Relaxed point defects in CdZn2Sn3N6 (P31m)

Each is one defect in a periodic cell, named by the atoms that it adds and removes. Nearby atoms may have rearranged, and its site needn't be the most stable one. Unless it was free, the lattice is the bulk crystal's, which may come from another functional.

One N vacancy (Cd6N35Sn18Zn12, charge -3), loosely relaxed in r2SCAN+rVV10:
71
Lattice="0 -9.7533 0 -8.4466 -4.8767 0 0 0 -11.0254" pbc="T T T"
N -0.979 -8.052 -9.755
N -3.789 -6.59 -9.758
N -6.444 -4.885 -9.784
N -1.011 -1.765 -9.821
N -6.614 -11.468 -9.707
N -3.615 -9.768 -9.73
N -6.644 -8.03 -9.749
N -0.83 -4.918 -9.735
N -3.827 -3.164 -9.736
Zn -8.442 -11.404 -8.579
Cd -5.608 -9.72 -8.55
Zn -2.784 -8.122 -8.617
Zn -5.606 -6.465 -8.635
Zn -5.645 -3.267 -8.588
Zn -0.042 -3.266 -8.641
Zn -2.796 -1.651 -8.63
Cd -2.813 -4.859 -8.511
Cd -0.034 -0.078 -8.279
N -2.888 -8.06 -6.69
N -5.491 -6.556 -6.717
N -0.038 -3.399 -6.712
N -2.868 -1.698 -6.694
N -0.033 -6.57 -6.634
N -5.684 -3.32 -6.643
N -5.644 -9.787 -6.466
N -2.82 -4.877 -6.405
Sn -7.49 -6.523 -5.939
Sn -1.855 -9.742 -5.825
Sn -4.708 -11.447 -5.595
Sn -7.547 -9.812 -5.586
Sn -4.677 -8.128 -5.581
Sn -1.885 -6.559 -5.55
Sn -4.748 -4.918 -5.562
Sn -1.849 -3.22 -5.562
Sn -7.579 -13.101 -5.529
N -6.601 -11.445 -4.264
N -3.638 -9.727 -4.303
N -6.606 -8.013 -4.323
N -3.823 -6.574 -4.227
N -0.806 -4.798 -4.219
N -3.777 -3.121 -4.223
N -1.027 -1.748 -4.181
N -1.053 -7.773 -3.955
N -6.282 -4.795 -4.027
Zn -5.578 -12.959 -3.051
Zn -2.799 -11.302 -3.138
Cd -0.011 -9.723 -3.146
Zn -2.813 -8.136 -3.083
Zn -8.383 -8.046 -3.146
Zn -5.682 -6.499 -3.115
Cd -2.811 -4.877 -3.055
Zn -8.446 -11.266 -3.03
Cd -5.619 -9.719 -3.04
N -2.842 -11.358 -1.173
N -8.423 -8.137 -1.178
N -5.645 -6.52 -1.151
N -5.64 -12.972 -1.109
N -8.417 -11.359 -1.096
N -2.831 -8.139 -1.127
N -0.004 -9.747 -0.99
N -5.628 -9.753 -0.92
N -2.819 -4.88 -0.946
Sn -1.858 -3.208 -0.159
Sn -4.672 -11.408 -0.065
Sn -1.896 -9.756 -0.083
Sn -7.54 -9.742 -0.065
Sn -4.673 -8.084 -0.093
Sn -7.507 -6.517 -0.088
Sn -1.851 -6.534 -0.076
Sn -4.739 -4.872 -0.11
Sn -7.503 -12.99 -0.045

One N vacancy (Cd6N35Sn18Zn12, charge -1), loosely relaxed in r2SCAN+rVV10:
71
Lattice="0 -9.7533 0 -8.4466 -4.8767 0 0 0 -11.0254" pbc="T T T"
N -3.805 -6.572 -9.778
N -0.819 -4.89 -9.751
N -6.623 -11.45 -9.73
N -3.634 -9.75 -9.747
N -6.635 -8.024 -9.738
N -1.001 -8.034 -9.746
N -6.526 -4.873 -9.694
N -3.836 -3.169 -9.732
N -0.993 -1.707 -9.739
Zn -5.655 -13.002 -8.593
Zn -8.437 -11.377 -8.604
Zn -2.824 -8.095 -8.631
Zn -5.61 -6.487 -8.618
Zn -0.008 -3.275 -8.626
Zn -2.824 -1.64 -8.635
Cd -5.617 -9.717 -8.545
Cd -2.802 -4.86 -8.529
Cd -0.121 -9.726 -8.217
N -8.44 -11.455 -6.656
N -2.906 -8.057 -6.701
N -5.535 -6.52 -6.691
N -0.033 -3.321 -6.687
N -2.915 -1.714 -6.707
N -5.661 -3.3 -6.649
N -5.648 -9.768 -6.45
N -2.801 -4.883 -6.424
Sn -1.941 -9.758 -5.838
Sn -7.484 -6.506 -5.768
Sn -4.708 -11.432 -5.585
Sn -7.554 -9.787 -5.602
Sn -4.69 -8.101 -5.586
Sn -1.863 -6.563 -5.604
Sn -4.719 -4.898 -5.579
Sn -1.876 -3.209 -5.588
Sn -7.47 -13.039 -5.52
N -3.618 -9.731 -4.307
N -0.917 -8.072 -4.29
N -6.616 -7.985 -4.269
N -6.595 -11.436 -4.249
N -3.76 -6.604 -4.211
N -0.788 -4.912 -4.212
N -3.771 -3.137 -4.231
N -1.049 -1.743 -4.215
N -6.306 -4.754 -4.082
Zn -8.406 -11.366 -3.092
Zn -2.798 -11.325 -3.115
Zn -2.803 -8.185 -3.125
Zn -8.412 -8.093 -3.124
Zn -5.646 -6.467 -3.095
Cd -8.409 -4.963 -3.075
Cd -5.613 -9.708 -3.049
Cd -2.793 -4.865 -3.037
Zn -5.549 -3.223 -3.028
N -2.833 -11.363 -1.151
N -8.443 -8.118 -1.155
N -2.814 -8.135 -1.169
N -5.644 -12.986 -1.092
N -8.441 -11.39 -1.146
N -5.657 -6.486 -1.132
N -0.006 -9.752 -0.955
N -5.635 -9.745 -0.94
N -2.825 -4.864 -0.932
Sn -4.682 -11.399 -0.069
Sn -7.551 -9.751 -0.099
Sn -1.905 -9.747 -0.078
Sn -4.678 -8.077 -0.114
Sn -1.86 -6.531 -0.106
Sn -4.742 -4.866 -0.068
Sn -1.857 -3.202 -0.114
Sn -7.513 -12.987 -0.041
Sn -7.513 -6.511 -0.039

One N vacancy (Cd6N35Sn18Zn12, charge -2, atomic moments summing to 0.7 μB), loosely relaxed in r2SCAN+rVV10:
71
Lattice="0 -9.7533 0 -8.4466 -4.8767 0 0 0 -11.0254" pbc="T T T"
N -3.794 -6.581 -9.778
N -6.469 -4.882 -9.753
N -0.998 -1.735 -9.776
N -6.614 -11.459 -9.715
N -3.619 -9.761 -9.739
N -0.982 -8.054 -9.744
N -6.637 -8.025 -9.747
N -0.822 -4.913 -9.732
N -3.836 -3.166 -9.735
Zn -5.651 -13.004 -8.586
Zn -8.431 -11.395 -8.585
Cd -5.602 -9.705 -8.55
Zn -2.807 -8.102 -8.628
Zn -5.598 -6.476 -8.631
Zn -0.024 -3.265 -8.635
Zn -2.809 -1.645 -8.635
Cd -2.803 -4.849 -8.521
Cd -0.032 -0.026 -8.251
N -2.91 -8.055 -6.702
N -5.514 -6.549 -6.709
N -0.043 -3.385 -6.705
N -2.899 -1.724 -6.704
N -0.018 -6.593 -6.637
N -5.702 -3.315 -6.64
N -5.648 -9.784 -6.462
N -2.82 -4.885 -6.416
Sn -1.908 -9.76 -5.851
Sn -7.497 -6.533 -5.87
Sn -4.715 -11.448 -5.596
Sn -7.551 -9.809 -5.592
Sn -4.687 -8.12 -5.58
Sn -1.885 -6.567 -5.58
Sn -4.746 -4.915 -5.582
Sn -1.864 -3.23 -5.567
Sn -7.54 -13.058 -5.478
N -6.591 -11.428 -4.255
N -3.624 -9.724 -4.302
N -6.608 -7.996 -4.304
N -3.806 -6.581 -4.213
N -0.805 -4.846 -4.22
N -3.796 -3.134 -4.224
N -1.035 -1.791 -4.177
N -0.945 -7.865 -4.083
N -6.351 -4.758 -4.094
Zn -2.808 -11.323 -3.129
Zn -2.771 -8.168 -3.114
Zn -8.398 -8.09 -3.129
Zn -5.682 -6.483 -3.117
Cd -0.032 -0.065 -3.111
Zn -5.575 -12.968 -3.045
Zn -8.436 -11.304 -3.041
Cd -5.607 -9.713 -3.043
Cd -2.81 -4.874 -3.046
N -2.832 -11.353 -1.161
N -8.424 -8.125 -1.16
N -2.807 -8.128 -1.152
N -5.647 -6.491 -1.153
N -5.638 -12.972 -1.107
N -8.422 -11.361 -1.106
N -0.001 -9.744 -0.975
N -5.627 -9.744 -0.929
N -2.813 -4.864 -0.938
Sn -4.67 -11.398 -0.068
Sn -7.538 -9.738 -0.07
Sn -1.892 -9.745 -0.072
Sn -4.667 -8.072 -0.121
Sn -7.502 -6.507 -0.065
Sn -1.847 -6.523 -0.081
Sn -4.733 -4.858 -0.091
Sn -1.851 -3.195 -0.141
Sn -7.501 -12.983 -0.048

One Cd vacancy (Cd5N36Sn18Zn12, charge -1, atomic moments summing to 0.8 μB), loosely relaxed in r2SCAN+rVV10:
71
Lattice="0 -9.7533 0 -8.4466 -4.8767 0 0 0 -11.0254" pbc="T T T"
Sn -7.514 -13.015 -11.014
N -1.014 -7.945 -9.785
N -6.379 -4.862 -9.789
N -1.016 -1.776 -9.773
N -6.609 -11.448 -9.728
N -3.605 -9.751 -9.705
N -6.628 -8.012 -9.712
N -3.805 -6.604 -9.737
N -0.788 -4.861 -9.704
N -3.813 -3.123 -9.715
Zn -2.736 -8.112 -8.606
Zn -0.017 -6.54 -8.6
Zn -5.658 -6.425 -8.605
Cd -2.814 -4.87 -8.56
Zn -5.652 -3.292 -8.606
Zn -0.01 -3.181 -8.594
Zn -2.743 -1.607 -8.599
Cd -5.613 -9.734 -8.546
N -2.826 -8.12 -6.664
N -5.622 -6.503 -6.664
N -0.014 -6.493 -6.662
N -5.621 -3.257 -6.665
N -0.014 -3.269 -6.658
N -2.828 -1.647 -6.661
N -0.004 -9.754 -6.533
N -5.633 -9.752 -6.447
N -2.818 -4.879 -6.444
Sn -7.507 -13 -5.683
Sn -1.886 -9.758 -5.685
Sn -7.51 -6.507 -5.678
Sn -4.68 -11.415 -5.6
Sn -7.547 -9.757 -5.597
Sn -4.674 -8.089 -5.603
Sn -1.862 -6.542 -5.59
Sn -4.737 -4.88 -5.591
Sn -1.86 -3.216 -5.588
N -6.615 -11.466 -4.267
N -3.621 -9.756 -4.259
N -6.63 -8.019 -4.258
N -1.003 -8.005 -4.202
N -3.797 -6.585 -4.235
N -6.426 -4.875 -4.201
N -0.812 -4.878 -4.219
N -3.811 -3.153 -4.228
N -0.991 -1.727 -4.216
Zn -5.652 -12.994 -3.101
Zn -8.424 -11.389 -3.098
Zn -2.801 -11.349 -3.106
Zn -8.425 -8.1 -3.1
Zn -2.798 -8.148 -3.107
Zn -5.654 -6.497 -3.105
Cd -8.434 -14.609 -3.036
Cd -5.616 -9.736 -3.036
Cd -2.803 -4.861 -3.041
N -5.667 -12.998 -1.153
N -2.839 -11.373 -1.157
N -2.838 -8.167 -1.158
N -5.66 -6.532 -1.157
N -8.432 -11.402 -1.149
N -8.435 -8.138 -1.15
N -5.63 -9.754 -0.921
N -2.823 -4.882 -0.93
N -0.018 -0.015 -0.914
Sn -4.691 -11.433 -0.094
Sn -7.553 -9.773 -0.095
Sn -4.679 -8.089 -0.082
Sn -1.871 -6.568 -0.145
Sn -4.76 -4.892 -0.14
Sn -1.859 -3.207 -0.132
Sn -1.907 -9.771 -0.033
Sn -7.512 -6.524 -0.016

One Sn vacancy (Cd6N36Sn17Zn12, charge -4), loosely relaxed in r2SCAN+rVV10:
71
Lattice="0 -9.7533 0 -8.4466 -4.8767 0 0 0 -11.0254" pbc="T T T"
N -0.981 -8.031 -9.762
N -0.968 -1.728 -9.777
N -6.626 -11.467 -9.719
N -3.553 -9.764 -9.717
N -6.636 -8.022 -9.71
N -6.644 -4.872 -9.655
N -0.766 -4.884 -9.667
N -3.731 -6.8 -9.599
N -3.757 -2.955 -9.584
Cd -3.015 -4.873 -8.752
Zn -5.576 -6.395 -8.728
Zn -5.58 -3.36 -8.724
Zn -8.432 -11.389 -8.635
Zn -2.782 -11.318 -8.571
Cd -5.556 -9.743 -8.633
Zn -2.779 -8.198 -8.569
Zn -8.432 -8.132 -8.634
Cd -0.055 -9.754 -8.513
N -5.646 -6.512 -6.705
N -0.017 -6.518 -6.67
N -5.644 -3.265 -6.702
N -0.018 -3.255 -6.67
N -2.804 -8.158 -6.605
N -2.822 -4.882 -6.553
N -2.8 -1.616 -6.608
N -5.622 -9.762 -6.502
N -0.027 -9.759 -6.394
Sn -4.723 -4.888 -5.669
Sn -7.487 -12.962 -5.625
Sn -4.694 -11.423 -5.63
Sn -7.543 -9.76 -5.616
Sn -4.695 -8.098 -5.623
Sn -7.491 -6.557 -5.622
Sn -1.871 -6.512 -5.61
Sn -1.868 -3.253 -5.605
Sn -1.922 -9.764 -5.534
N -6.629 -11.426 -4.298
N -6.639 -8.085 -4.293
N -3.805 -6.572 -4.274
N -6.427 -4.883 -4.266
N -0.861 -4.883 -4.259
N -3.803 -3.172 -4.273
N -3.661 -9.758 -4.2
N -0.995 -8.011 -4.207
N -0.975 -1.733 -4.211
Zn -2.821 -8.1 -3.093
Zn -0.018 -6.485 -3.052
Zn -5.595 -6.436 -3.089
Zn -5.604 -3.276 -3.1
Zn -0.004 -3.257 -3.055
Zn -2.821 -1.645 -3.091
Cd -5.648 -9.737 -2.954
Cd -8.393 -4.86 -3.034
Cd -2.939 -4.864 -2.896
N -5.711 -12.871 -1.252
N -2.799 -8.14 -1.171
N -5.715 -6.653 -1.249
N -2.795 -1.639 -1.167
N -8.44 -11.402 -1.119
N -8.436 -8.135 -1.122
N -0.017 -0.01 -0.956
N -5.558 -9.76 -0.848
N -2.781 -4.883 -0.846
Sn -7.394 -13.039 -0.089
Sn -4.658 -11.543 -0.117
Sn -7.525 -9.77 -0.068
Sn -1.915 -9.762 -0.081
Sn -4.654 -7.978 -0.118
Sn -7.402 -6.488 -0.09
Sn -1.877 -6.532 -0.071
Sn -1.867 -3.243 -0.072

One Sn vacancy (Cd6N36Sn17Zn12, charge -3, atomic moments summing to 0.7 μB), loosely relaxed in r2SCAN+rVV10:
71
Lattice="0 -9.7533 0 -8.4466 -4.8767 0 0 0 -11.0254" pbc="T T T"
N -0.978 -8.027 -9.769
N -0.964 -1.73 -9.771
N -6.612 -11.462 -9.734
N -3.585 -9.762 -9.741
N -6.616 -8.026 -9.724
N -6.648 -4.878 -9.668
N -0.768 -4.876 -9.677
N -3.724 -6.782 -9.606
N -3.74 -2.963 -9.602
Zn -5.568 -6.391 -8.711
Cd -3.002 -4.868 -8.731
Zn -5.57 -3.367 -8.728
Zn -8.435 -11.382 -8.637
Zn -2.793 -11.316 -8.574
Cd -5.579 -9.759 -8.602
Zn -2.779 -8.19 -8.573
Zn -8.431 -8.143 -8.623
Cd -0.066 -9.738 -8.505
N -5.638 -6.508 -6.7
N -0.011 -6.517 -6.675
N -5.639 -3.268 -6.712
N -0.001 -3.258 -6.661
N -2.797 -11.364 -6.619
N -2.799 -8.158 -6.616
N -5.62 -9.756 -6.48
N -2.814 -4.885 -6.543
N -0.023 -9.757 -6.392
Sn -4.718 -4.882 -5.661
Sn -7.48 -12.961 -5.629
Sn -4.685 -11.428 -5.635
Sn -7.538 -9.769 -5.614
Sn -4.68 -8.093 -5.624
Sn -7.484 -6.551 -5.621
Sn -1.866 -6.52 -5.617
Sn -1.866 -3.244 -5.613
Sn -1.922 -9.762 -5.538
N -6.619 -11.441 -4.293
N -6.616 -8.048 -4.256
N -3.804 -6.572 -4.263
N -6.421 -4.883 -4.254
N -0.841 -4.878 -4.26
N -3.805 -3.169 -4.272
N -3.649 -9.758 -4.201
N -0.993 -8.007 -4.21
N -0.974 -1.733 -4.217
Zn -2.817 -8.103 -3.092
Zn -5.614 -6.473 -3.119
Zn -0.022 -6.491 -3.059
Zn -5.61 -3.271 -3.103
Zn -0.015 -3.253 -3.064
Zn -2.819 -1.643 -3.093
Cd -5.633 -9.769 -2.986
Cd -8.396 -4.858 -3.038
Cd -2.903 -4.856 -2.926
N -5.711 -12.9 -1.24
N -2.821 -8.133 -1.166
N -5.738 -6.666 -1.232
N -2.805 -1.637 -1.166
N -8.417 -8.117 -1.128
N 0 -6.524 -1.127
N -0.019 -9.76 -0.959
N -5.584 -9.742 -0.886
N -2.787 -4.886 -0.871
Sn -7.417 -13.027 -0.083
Sn -4.669 -11.532 -0.11
Sn -7.539 -9.774 -0.082
Sn -1.922 -9.76 -0.095
Sn -1.883 -6.526 -0.076
Sn -1.887 -3.243 -0.066
Sn -4.639 -8.038 -0.042
Sn -7.474 -6.475 -0.013

One interstitial N atom (Cd6N37Sn18Zn12, charge +1), loosely relaxed in r2SCAN+rVV10:
73
Lattice="0 -9.7533 0 -8.4466 -4.8767 0 0 0 -11.0254" pbc="T T T"
N -6.627 -11.504 -9.751
N -0.979 -1.751 -9.789
N -3.609 -9.78 -9.72
N -6.626 -8.057 -9.727
N -0.982 -8.059 -9.721
N -3.787 -6.613 -9.738
N -6.45 -4.917 -9.718
N -0.813 -4.901 -9.729
N -3.8 -3.17 -9.727
Zn -8.443 -11.391 -8.614
Cd -5.624 -9.793 -8.552
Zn -8.438 -8.15 -8.63
Zn -2.78 -8.187 -8.602
Zn -5.65 -6.532 -8.612
Zn -5.618 -3.283 -8.635
Zn -2.791 -1.653 -8.641
Cd -0.009 -0.063 -8.574
Cd -2.796 -4.88 -8.539
N -2.817 -8.158 -6.66
N -5.633 -6.533 -6.68
N -5.612 -3.252 -6.684
N -0.014 -3.224 -6.678
N -2.736 -1.638 -6.698
N -0.013 -6.488 -6.642
N -0.014 -0.037 -6.468
N -5.639 -9.822 -6.425
N -2.828 -4.868 -6.437
Sn -7.507 -13.014 -5.776
Sn -4.547 -11.43 -5.717
Sn -7.591 -9.684 -5.66
Sn -1.901 -9.754 -5.574
Sn -4.68 -8.116 -5.628
Sn -7.47 -6.532 -5.578
Sn -1.898 -6.548 -5.602
Sn -4.747 -4.905 -5.622
Sn -1.84 -3.223 -5.596
N -3.655 -9.807 -4.265
N -6.652 -8.021 -4.253
N -3.799 -6.616 -4.254
N -1.064 -8.02 -4.207
N -6.433 -4.994 -4.245
N -0.936 -4.855 -4.217
N -3.904 -3.132 -4.242
N -1.011 -1.699 -4.243
N -6.75 -12.039 -4.022
N -6.903 -10.791 -3.938
Zn -2.827 -11.381 -3.099
Zn -8.443 -8.123 -3.1
Zn -2.812 -8.101 -3.078
Zn -5.64 -6.505 -3.09
Cd -8.408 -14.561 -3.046
Zn -0.377 -6.424 -2.984
Cd -2.894 -4.844 -3.014
Zn -5.555 -3.503 -2.995
Cd -5.437 -9.453 -2.919
N -0.006 -3.308 -1.162
N -2.833 -1.679 -1.161
N -2.84 -8.171 -1.137
N -5.627 -6.569 -1.14
N -0.036 -6.557 -1.11
N -5.633 -3.335 -1.092
N -5.627 -9.802 -0.872
N -2.829 -4.926 -0.915
N -0.007 -0.046 -0.943
Sn -7.504 -13.025 -0.069
Sn -4.679 -11.479 -0.092
Sn -7.559 -9.805 -0.095
Sn -1.931 -9.806 -0.117
Sn -7.497 -6.594 -0.113
Sn -4.737 -4.948 -0.05
Sn -1.859 -3.261 -0.103
Sn -4.675 -8.14 -0.026
Sn -1.882 -6.586 -0.045

One interstitial N atom (Cd6N37Sn18Zn12, charge +3), loosely relaxed in r2SCAN+rVV10:
73
Lattice="0 -9.7533 0 -8.4466 -4.8767 0 0 0 -11.0254" pbc="T T T"
N -6.594 -11.521 -9.775
N -6.602 -7.972 -9.761
N -1.001 -7.986 -9.785
N -3.833 -6.559 -9.795
N -0.799 -4.875 -9.791
N -3.878 -3.225 -9.813
N -0.988 -1.743 -9.799
N -3.614 -9.78 -9.749
N -6.92 -4.892 -9.436
N -5.96 -4.884 -8.798
Zn -2.848 -11.367 -8.613
Cd -5.644 -9.742 -8.556
Zn -8.433 -8.114 -8.625
Zn -2.855 -8.126 -8.616
Zn -0.004 -6.496 -8.623
Cd -2.763 -4.858 -8.563
Zn -5.386 -12.584 -8.466
Zn -5.362 -6.921 -8.464
Cd -0.578 -9.728 -8.42
N -8.441 -11.402 -6.693
N -2.819 -8.157 -6.672
N -8.435 -8.129 -6.695
N -2.816 -1.629 -6.674
N -5.604 -12.985 -6.627
N -5.605 -6.542 -6.624
N -5.621 -9.76 -6.457
N -2.811 -4.883 -6.471
N -8.443 -4.885 -6.433
Sn -7.547 -9.766 -5.658
Sn -1.855 -6.553 -5.652
Sn -7.476 -12.974 -5.62
Sn -7.482 -6.552 -5.62
Sn -4.708 -4.885 -5.597
Sn -1.841 -3.217 -5.648
Sn -4.657 -11.397 -5.55
Sn -1.911 -9.769 -5.545
Sn -4.658 -8.124 -5.541
N -6.454 -4.879 -4.262
N -0.781 -4.876 -4.285
N -6.612 -11.478 -4.244
N -3.649 -9.758 -4.221
N -6.608 -8.009 -4.226
N -1.01 -8.031 -4.24
N -3.805 -6.579 -4.23
N -3.818 -3.167 -4.224
N -0.996 -1.714 -4.243
Zn -8.445 -11.363 -3.168
Zn -8.435 -8.138 -3.166
Zn -2.8 -8.092 -3.114
Zn -5.64 -6.471 -3.12
Cd -2.739 -4.867 -3.12
Zn -5.636 -3.271 -3.128
Zn -2.805 -1.661 -3.117
Cd -5.663 -9.747 -3.046
Cd -8.415 -4.868 -3.048
N -2.839 -8.122 -1.168
N -0.03 -6.469 -1.217
N -0.02 -3.289 -1.215
N -2.838 -1.654 -1.17
N -5.672 -6.452 -1.125
N -5.668 -3.293 -1.145
N -2.739 -4.883 -1.02
N -5.653 -9.75 -0.94
N -8.427 -4.875 -0.907
Sn -4.601 -4.869 -0.252
Sn -7.558 -12.878 -0.198
Sn -1.954 -9.766 -0.163
Sn -7.568 -6.627 -0.187
Sn -4.695 -11.418 -0.136
Sn -7.567 -9.756 -0.134
Sn -4.695 -8.083 -0.138
Sn -1.861 -6.538 -0.134
Sn -1.847 -3.227 -0.13

One interstitial N atom (Cd6N37Sn18Zn12, charge -1), loosely relaxed in r2SCAN+rVV10:
73
Lattice="0 -9.7533 0 -8.4466 -4.8767 0 0 0 -11.0254" pbc="T T T"
N -6.628 -11.487 -9.756
N -1 -1.738 -9.77
N -3.602 -9.768 -9.74
N -0.986 -8.052 -9.724
N -6.653 -8.009 -9.741
N -3.809 -6.595 -9.738
N -6.474 -4.88 -9.721
N -0.818 -4.887 -9.711
N -3.814 -3.159 -9.715
Cd -5.633 -9.764 -8.619
Zn -2.795 -8.173 -8.606
Zn -8.444 -8.142 -8.6
Zn -5.674 -6.51 -8.606
Zn -0.005 -6.516 -8.591
Zn -5.637 -3.264 -8.591
Zn -2.825 -1.63 -8.601
Cd -2.81 -4.878 -8.518
Cd -0.021 -0.046 -8.548
N -2.783 -8.106 -6.685
N -5.632 -6.461 -6.685
N -0.006 -3.244 -6.656
N -2.808 -1.625 -6.658
N -5.635 -12.989 -6.644
N -8.434 -11.375 -6.643
N -5.575 -9.653 -6.568
N -2.813 -4.872 -6.426
N -0.026 -0.04 -6.447
Sn -7.517 -13.02 -5.678
Sn -4.648 -8.046 -5.677
Sn -4.665 -11.339 -5.62
Sn -7.491 -9.711 -5.619
Sn -1.932 -9.732 -5.569
Sn -7.466 -6.539 -5.569
Sn -1.844 -6.53 -5.569
Sn -4.733 -4.86 -5.571
Sn -1.856 -3.212 -5.59
N -6.321 -10.951 -4.365
N -3.806 -6.596 -4.258
N -3.614 -9.777 -4.242
N -1.178 -8.124 -4.214
N -6.653 -8.021 -4.245
N -6.449 -5.078 -4.217
N -0.834 -4.944 -4.213
N -3.859 -3.2 -4.22
N -1.017 -1.763 -4.202
N -6.989 -12.11 -3.894
Cd -8.418 -14.583 -3.063
Zn -2.842 -11.393 -3.113
Zn -8.445 -8.163 -3.114
Zn -2.867 -8.143 -3.088
Zn -5.619 -6.553 -3.091
Cd -5.513 -9.551 -2.954
Zn -0.198 -6.603 -3.037
Cd -2.806 -4.864 -3.013
Zn -5.614 -3.473 -3.039
N -0.026 -3.305 -1.159
N -2.85 -1.674 -1.157
N -2.855 -8.157 -1.133
N -5.641 -6.549 -1.136
N -0.06 -6.548 -1.1
N -5.641 -3.328 -1.102
N -5.648 -9.782 -0.876
N -2.835 -4.911 -0.9
N -0.021 -0.037 -0.945
Sn -7.511 -13.011 -0.072
Sn -4.698 -11.472 -0.098
Sn -7.586 -9.802 -0.098
Sn -1.941 -9.8 -0.119
Sn -7.518 -6.584 -0.119
Sn -1.89 -6.577 -0.052
Sn -4.749 -4.927 -0.053
Sn -1.873 -3.244 -0.082
Sn -4.691 -8.119 -0.047

One interstitial N atom (Cd6N37Sn18Zn12, charge -3), loosely relaxed in r2SCAN+rVV10:
73
Lattice="0 -9.7533 0 -8.4466 -4.8767 0 0 0 -11.0254" pbc="T T T"
Sn -1.886 -9.695 -11.005
Sn -7.444 -6.484 -11.008
Sn -1.884 -6.519 -11.009
Sn -4.701 -4.887 -11.008
N -6.645 -11.513 -9.837
N -3.663 -9.774 -9.755
N -3.795 -6.58 -9.771
N -6.635 -8.061 -9.745
N -0.995 -1.709 -9.663
N -1.191 -8.018 -9.614
N -6.339 -5.039 -9.612
N -0.803 -4.835 -9.633
N -3.79 -3.122 -9.637
Cd -8.32 -14.424 -8.555
Zn -5.728 -13.02 -8.637
Zn -8.408 -11.472 -8.638
Cd -5.645 -9.79 -8.613
Zn -2.915 -8.133 -8.594
Zn -5.581 -6.592 -8.592
Zn -2.76 -1.652 -8.551
Cd -2.775 -4.816 -8.512
Zn -0.046 -3.212 -8.549
N -5.683 -13.032 -6.676
N -2.906 -8.155 -6.7
N -5.613 -6.588 -6.696
N -0.004 -6.556 -6.678
N -5.598 -9.691 -6.57
N -0.036 -3.258 -6.61
N -2.808 -1.657 -6.613
N -2.818 -4.881 -6.413
N 0.001 -0.003 -6.435
Sn -4.718 -11.407 -5.675
Sn -7.52 -9.79 -5.676
Sn -1.882 -6.588 -5.7
Sn -4.764 -4.918 -5.702
Sn -1.933 -9.731 -5.623
Sn -4.691 -8.123 -5.559
Sn -7.463 -6.539 -5.614
Sn -1.87 -3.236 -5.488
Sn -7.509 -12.999 -5.323
N -6.482 -11.238 -4.525
N -1.196 -8.059 -4.398
N -6.369 -5.057 -4.388
N -3.662 -9.762 -4.227
N -6.619 -8.051 -4.226
N -3.82 -6.62 -4.201
N -0.814 -4.873 -4.195
N -3.805 -3.147 -4.201
N -1.001 -1.745 -4.16
Zn -2.873 -11.351 -3.071
Zn -8.393 -8.162 -3.067
Zn -2.812 -8.124 -3.108
Zn -5.624 -6.5 -3.105
Zn -0.124 -6.446 -3.073
Zn -5.537 -3.347 -3.087
Cd -5.679 -9.841 -3.029
Cd -2.848 -4.931 -2.999
Cd -0.091 -0.149 -2.962
N -7.47 -12.916 -2.828
N -2.769 -11.314 -1.108
N -8.411 -8.056 -1.104
N -2.782 -8.114 -1.147
N -5.629 -6.469 -1.144
N -0.146 -6.269 -1.067
N -5.355 -3.263 -1.081
N -5.639 -9.765 -0.928
N -2.797 -4.847 -0.872
N -8.433 -14.616 -0.757
Sn -7.403 -12.824 -0.772
Sn -4.66 -8.082 -0.157
Sn -1.828 -3.169 -0.082
Sn -4.618 -11.387 -0.014
Sn -7.549 -9.692 -0.006

One interstitial N atom (Cd6N37Sn18Zn12, charge +2, atomic moments summing to 0.7 μB), loosely relaxed in r2SCAN+rVV10:
73
Lattice="0 -9.7533 0 -8.4466 -4.8767 0 0 0 -11.0254" pbc="T T T"
N -6.626 -11.498 -9.76
N -0.996 -1.755 -9.798
N -3.628 -9.773 -9.728
N -6.622 -8.056 -9.731
N -0.984 -8.053 -9.716
N -3.787 -6.609 -9.746
N -6.452 -4.918 -9.719
N -0.813 -4.903 -9.726
N -3.825 -3.176 -9.729
Zn -2.804 -1.656 -8.663
Zn -8.437 -11.388 -8.607
Zn -2.783 -8.191 -8.614
Zn -5.651 -6.532 -8.619
Zn -5.64 -3.279 -8.627
Zn -0.002 -3.271 -8.645
Cd -0.018 -0.07 -8.592
Cd -5.633 -9.795 -8.537
Cd -2.799 -4.871 -8.548
N -5.653 -12.999 -6.654
N -2.813 -8.16 -6.667
N -5.63 -6.533 -6.682
N -0.026 -3.216 -6.694
N -2.766 -1.649 -6.713
N -8.42 -11.37 -6.617
N -0.029 -0.057 -6.491
N -5.659 -9.823 -6.389
N -2.828 -4.876 -6.439
Sn -7.539 -13.055 -5.725
Sn -4.562 -11.44 -5.712
Sn -7.604 -9.655 -5.66
Sn -1.911 -9.775 -5.61
Sn -4.672 -8.108 -5.64
Sn -1.881 -6.554 -5.624
Sn -7.474 -6.533 -5.602
Sn -4.752 -4.905 -5.635
Sn -1.85 -3.223 -5.623
N -3.633 -9.803 -4.271
N -6.668 -8.03 -4.264
N -0.97 -8.018 -4.251
N -6.461 -4.948 -4.268
N -1.02 -1.716 -4.261
N -3.794 -6.628 -4.241
N -0.878 -4.89 -4.236
N -3.902 -3.156 -4.242
N -6.641 -11.953 -3.921
N -6.882 -10.793 -3.776
Zn -2.823 -11.372 -3.101
Zn -8.445 -8.111 -3.103
Zn -2.778 -8.099 -3.089
Zn -5.64 -6.487 -3.097
Cd -8.434 -14.608 -3.035
Zn -0.438 -6.439 -2.957
Cd -2.862 -4.846 -3.021
Zn -5.473 -3.566 -2.967
Cd -5.341 -9.33 -2.891
N -5.633 -6.567 -1.152
N -0.012 -3.309 -1.172
N -2.846 -1.68 -1.169
N -2.842 -8.173 -1.15
N -0.048 -6.563 -1.107
N -5.651 -3.335 -1.095
N -5.641 -9.804 -0.888
N -2.83 -4.923 -0.924
N -0.015 -0.049 -0.939
Sn -7.518 -13.03 -0.066
Sn -4.689 -11.476 -0.095
Sn -7.57 -9.806 -0.104
Sn -1.942 -9.811 -0.125
Sn -7.502 -6.598 -0.12
Sn -1.864 -3.258 -0.117
Sn -4.683 -8.142 -0.019
Sn -1.891 -6.585 -0.037
Sn -4.74 -4.945 -0.047
